Relaxed crystal structures

AlBSF4 (Fmmm), relaxed in r2SCAN+rVV10:
{"group": "Fmmm", "cell": {"a": 7.329, "b": 7.299, "c": 11.92}, "sites": [["Al", "8c", 0, 0.25, 0.25], ["B", "8h", 0, 0.1533, 0], ["S", "8g", 0.2006, 0, 0], ["F", "8f", 0.25, 0.25, 0.25], ["F", "8i", 0, 0, 0.2407], ["F", "16m", 0, 0.2191, 0.4028]]}

AlBSF4 (P21/c), relaxed in r2SCAN+rVV10:
{"group": "P2_1/n", "cell": {"a": 4.953, "b": 4.812, "c": 14.157, "beta": 90.19}, "sites": [["Al", "2a", 0, 0, 0], ["Al", "2d", 0.5, 0.5, 0], ["B", "4e", 0.2429, 0.2532, 0.1892], ["S", "4e", 0.4781, -0.0035, 0.2436], ["F", "4e", 0.0459, 0.1111, 0.1225], ["F", "4e", 0.4242, 0.4115, 0.1226], ["F", "4e", 0.2086, 0.2939, 0.965], ["F", "4e", 0.295, 0.7977, 0.009]]}

BSF (Pca21), no spin, relaxed in r2SCAN+rVV10:
{"group": "Pca2_1", "cell": {"a": 5.378, "b": 5.98, "c": 5.149}, "sites": [["B", "4a", 0.0782, 0.1351, 0], ["S", "4a", 0.0766, 0.1417, 0.3833], ["F", "4a", 0.9627, 0.3224, 0.9154]]}

BSF (P21), no spin, relaxed in r2SCAN+rVV10:
{"group": "P2_1", "cell": {"a": 4.998, "b": 5.232, "c": 4.053, "beta": 96.62}, "sites": [["B", "2a", 0.8879, 0, 0.8902], ["S", "2a", 0.8411, 0.3456, 0.8463], ["F", "2a", 0.6978, 0.8693, 0.7085]]}

AlBSF4 (Fmm2), relaxed in r2SCAN+rVV10:
{"group": "Fmm2", "cell": {"a": 6.885, "b": 33.049, "c": 7.075}, "sites": [["Al", "16e", 0.2492, 0.053, 0], ["F", "8d", 0.3089, 0, -0.0106], ["F", "16e", 0.1685, 0.1055, 0.0136], ["F", "8c", 0, 0.0392, 0.0413], ["F", "8c", 0, 0.0667, 0.4608], ["F", "16e", 0.2932, 0.0533, 0.2498], ["B", "8c", 0, 0.1336, -0.0278], ["S", "8c", 0, 0.1798, 0.1224], ["S", "8c", 0, 0.1533, 0.7262], ["B", "8c", 0, 0.1975, -0.1199], ["F", "8c", 0, 0.2354, -0.1764]]}

AlBSF4 (P21), relaxed in r2SCAN+rVV10:
{"group": "P2_1", "cell": {"a": 4.937, "b": 5.038, "c": 37.203, "beta": 94.69}, "sites": [["Al", "2a", 0.7506, 0, 0], ["Al", "2a", 0.783, 0.0012, 0.0946], ["Al", "2a", 0.285, 0.5017, 0.0946], ["Al", "2a", 0.8197, 0.0075, 0.189], ["Al", "2a", 0.3154, 0.5057, 0.1888], ["F", "2a", 0.9547, 0.2901, 0.9926], ["F", "2a", 0.5448, 0.7099, 0.0071], ["F", "2a", 0.7709, 0.0753, 0.0473], ["F", "2a", 0.2632, 0.4248, 0.0473], ["F", "2a", 0.0788, 0.2118, 0.1024], ["F", "2a", 0.4884, 0.7913, 0.0862], ["F", "2a", 0.9897, 0.7113, 0.0883], ["F", "2a", 0.5789, 0.2915, 0.1013], ["F", "2a", 0.7832, 0.9244, 0.1419], ["F", "2a", 0.3183, 0.5824, 0.1418], ["F", "2a", 0.029, 0.2888, 0.1771], ["F", "2a", 0.6038, 0.7246, 0.1993], ["F", "2a", 0.101, 0.7848, 0.1947], ["F", "2a", 0.5303, 0.2224, 0.1839], ["F", "2a", 0.8861, 0.13, 0.235], ["F", "2a", 0.2852, 0.3989, 0.2363], ["B", "2a", 0.1305, 0.2381, 0.2608], ["S", "2a", 0.3399, 0.9406, 0.2747], ["S", "2a", 0.9578, 0.4345, 0.2949], ["B", "2a", 0.0802, 0.7697, 0.2986], ["F", "2a", -0.0509, 0.9063, 0.3224], ["B", "2a", 0.4158, 0.0852, 0.3789], ["S", "2a", 0.4828, 0.7332, 0.3772], ["F", "2a", 0.5549, 0.223, 0.3565], ["B", "2a", 0.2435, 0.5851, 0.4057], ["S", "2a", 0.1777, 0.2332, 0.4077], ["F", "2a", 0.1021, 0.7225, 0.428], ["B", "2a", 0.5863, 0.2608, 0.4866], ["S", "2a", 0.6542, 0.9094, 0.4852], ["F", "2a", 0.7299, 0.3984, 0.4645]]}

AlBSF4 (P-1), relaxed in r2SCAN+rVV10:
{"group": "P-1", "cell": {"a": 4.806, "b": 4.995, "c": 40.351, "alpha": 97.04, "beta": 88.34, "gamma": 90.46}, "sites": [["Al", "1a", 0, 0, 0], ["Al", "1e", 0.5, 0.5, 0], ["Al", "2i", -0.0184, 0.0457, 0.0865], ["Al", "2i", 0.4817, 0.547, 0.0866], ["Al", "2i", -0.0319, 1.0946, 0.1728], ["Al", "2i", 0.4691, 0.5903, 0.1732], ["F", "2i", 0.3029, 0.1941, 0.991], ["F", "2i", 0.2012, 0.6948, 0.9917], ["F", "2i", 0.0909, 0.0276, 0.0432], ["F", "2i", 0.3904, 0.5187, 0.0433], ["F", "2i", 0.1785, 0.3522, 0.0956], ["F", "2i", 0.7845, 0.7401, 0.0771], ["F", "2i", 0.2805, 0.8517, 0.0947], ["F", "2i", 0.6825, 0.2416, 0.0786], ["F", "2i", 0.8719, 1.056, 0.1297], ["F", "2i", 0.5743, 0.5826, 0.1298], ["F", "2i", 0.2689, 0.2873, 0.1612], ["F", "2i", 0.6729, 0.8935, 0.1841], ["F", "2i", 0.1734, 0.7939, 0.1668], ["F", "2i", 0.7653, 0.3942, 0.18], ["F", "2i", 0.0809, 0.1673, 0.2156], ["F", "2i", 0.3523, 0.5686, 0.2161], ["B", "2i", 0.1864, 0.403, 0.2397], ["F", "2i", -0.0274, 0.558, 0.2506], ["S", "2i", 0.4193, 0.2364, 0.2669], ["B", "2i", 0.4389, 0.4925, 0.3024], ["F", "2i", 0.3022, 0.7219, 0.3027], ["S", "2i", 0.6192, 0.4727, 0.3413], ["B", "2i", 0.816, 0.1629, 0.3357], ["F", "2i", 0.8181, 1.0025, 0.307], ["S", "2i", 0.0304, 1.0457, 0.3676], ["B", "2i", 1.0012, 0.2835, 0.4053], ["F", "2i", 0.8404, 0.4979, 0.4088], ["S", "2i", 0.2151, 0.1934, 0.4389], ["B", "2i", 0.0771, 0.3926, 0.4759], ["S", "2i", 0.814, 0.6568, 0.4822]]}

AlBSF4 (C2), no spin, relaxed in r2SCAN+rVV10:
{"group": "C2", "cell": {"a": 29.756, "b": 4.87, "c": 4.943, "beta": 97.8}, "sites": [["Al", "4c", 0.0589, 0.0062, 0.0334], ["Al", "4c", 0.0589, 0.5075, 0.527], ["F", "2a", 0, 0.9068, 0], ["F", "2b", 0, 0.6012, 0.5], ["F", "4c", 0.0437, 0.3019, 0.225], ["F", "4c", 0.0724, 0.7125, 0.8318], ["F", "4c", 0.0686, 0.8006, 0.3315], ["F", "4c", 0.051, 0.2106, 0.7295], ["F", "4c", 0.117, 0.1282, 0.1115], ["F", "4c", 0.1185, 0.4019, 0.5116], ["B", "4c", 0.1498, 0.246, 0.3604], ["S", "4c", 0.171, 0.955, 0.5878], ["S", "4c", 0.1895, 0.452, 0.1796], ["B", "4c", 0.2016, 0.7793, 0.3393], ["F", "4c", 0.2355, 0.9094, 0.2452]]}

AlBSF4 (P21), relaxed in r2SCAN+rVV10:
{"group": "P2_1", "cell": {"a": 4.988, "b": 4.807, "c": 40.071, "beta": 94.48}, "sites": [["Al", "2a", 0.7502, 0, 0], ["Al", "2a", 0.7642, 0.0009, 0.0866], ["Al", "2a", 0.2657, 0.5011, 0.0867], ["Al", "2a", 0.7817, 0.0071, 0.1731], ["Al", "2a", 0.2768, 0.5079, 0.1735], ["F", "2a", 0.9472, 0.3011, 0.9912], ["F", "2a", 0.5529, 0.6988, 0.0087], ["F", "2a", 0.7588, 0.1007, 0.0433], ["F", "2a", 0.2561, 0.3996, 0.0434], ["F", "2a", 0.0678, 0.1996, 0.0955], ["F", "2a", 0.4617, 0.8019, 0.0774], ["F", "2a", 0.568, 0.302, 0.0952], ["F", "2a", 0.9624, 0.6996, 0.0785], ["F", "2a", 0.7613, 0.9004, 0.13], ["F", "2a", 0.283, 0.6041, 0.1301], ["F", "2a", 0.9778, 0.3057, 0.1616], ["F", "2a", 0.577, 0.7137, 0.1842], ["F", "2a", 0.4821, 0.2102, 0.1669], ["F", "2a", 0.0795, 0.8066, 0.1806], ["F", "2a", 0.8372, 0.1317, 0.216], ["F", "2a", 0.2399, 0.3996, 0.2164], ["B", "2a", 0.065, 0.2408, 0.2401], ["F", "2a", 0.2162, 0.0281, 0.251], ["S", "2a", 0.8886, 0.4811, 0.2674], ["B", "2a", 0.1317, 0.5047, 0.3031], ["F", "2a", 0.3619, 0.3673, 0.3032], ["S", "2a", 0.0975, 0.6907, 0.3423], ["B", "2a", 0.789, 0.8888, 0.337], ["F", "2a", 0.638, 0.8865, 0.3084], ["S", "2a", 0.6601, 0.1081, 0.3694], ["B", "2a", 0.8904, 0.0847, 0.4067], ["F", "2a", 0.1081, 0.929, 0.4089], ["S", "2a", 0.7979, 0.3094, 0.4408], ["B", "2a", 0.9451, 0.1629, 0.4798], ["S", "2a", 0.1247, 0.8357, 0.4806]]}

AlBSF4 (P-1), relaxed in r2SCAN+rVV10:
{"group": "P-1", "cell": {"a": 4.764, "b": 4.983, "c": 42.772, "alpha": 91.46, "beta": 94.12, "gamma": 90.45}, "sites": [["Al", "1a", 0, 0, 0], ["Al", "1e", 0.5, 0.5, 0], ["Al", "2i", 1.0541, 0.9741, 0.081], ["Al", "2i", 0.5544, 0.4753, 0.081], ["Al", "2i", 1.1128, 0.9511, 0.1618], ["Al", "2i", 0.6139, 0.4475, 0.1621], ["F", "2i", 0.2983, 0.1987, 0.9912], ["F", "2i", 0.1907, 0.6988, 0.9917], ["F", "2i", 0.1319, 0.991, 0.0405], ["F", "2i", 0.4219, 0.4837, 0.0405], ["F", "2i", 0.2558, 0.276, 0.0898], ["F", "2i", 0.8521, 0.6733, 0.0718], ["F", "2i", 0.3634, 0.776, 0.0892], ["F", "2i", 0.745, 0.1736, 0.0731], ["F", "2i", 0.9757, 0.9502, 0.1215], ["F", "2i", 0.6885, 0.4734, 0.1215], ["F", "2i", 0.4059, 0.1519, 0.1508], ["F", "2i", 0.8247, 0.7433, 0.1727], ["F", "2i", 0.3096, 0.6535, 0.1554], ["F", "2i", 0.9176, 0.2464, 0.1691], ["F", "2i", 0.2697, -0.0144, 0.202], ["F", "2i", 0.525, 0.3973, 0.2022], ["B", "2i", 0.3652, 0.2221, 0.2235], ["F", "2i", 1.1384, 0.358, 0.2308], ["F", "2i", 0.5448, 0.1273, 0.2453], ["F", "2i", 0.6991, 0.6304, 0.2739], ["B", "2i", 0.814, 0.5279, 0.2996], ["S", "2i", 0.7517, 0.6302, 0.3399], ["S", "2i", 1.0722, 0.2583, 0.3026], ["B", "2i", 1.0109, 0.3622, 0.343], ["S", "2i", 0.1931, 0.2052, 0.3759], ["B", "2i", 1.0673, 0.3643, 0.4109], ["F", "2i", 0.8797, 0.5575, 0.4104], ["S", "2i", 0.2274, 0.2258, 0.4468], ["B", "2i", 0.0785, 0.4038, 0.4788], ["S", "2i", 0.8219, 0.6732, 0.4803]]}

AlBSF4 (P21/c), relaxed in r2SCAN+rVV10:
{"group": "P2_1/c", "cell": {"a": 16.467, "b": 9.416, "c": 4.976, "beta": 100.24}, "sites": [["Al", "4e", 0.1062, 0.1245, 0.3321], ["Al", "4e", 0.1055, 0.6258, 0.3433], ["B", "4e", 0.268, 0.529, 0.7261], ["B", "4e", 0.4411, 0.0292, 0.3686], ["S", "4e", 0.3501, 0.0893, 0.1441], ["S", "4e", 0.4575, 0.6089, 0.1302], ["F", "4e", -0.0003, 0.6839, 0.2475], ["F", "4e", 0.076, 0.5274, 0.6192], ["F", "4e", 0.0848, 0.0262, 0.6219], ["F", "4e", 0.1321, 0.2258, 0.0514], ["F", "4e", 0.1315, 0.724, 0.0645], ["F", "4e", 0.2097, 0.5558, 0.4577], ["F", "4e", 0.2111, 0.0548, 0.3853], ["F", "4e", 0.2823, 0.6521, 0.856]]}
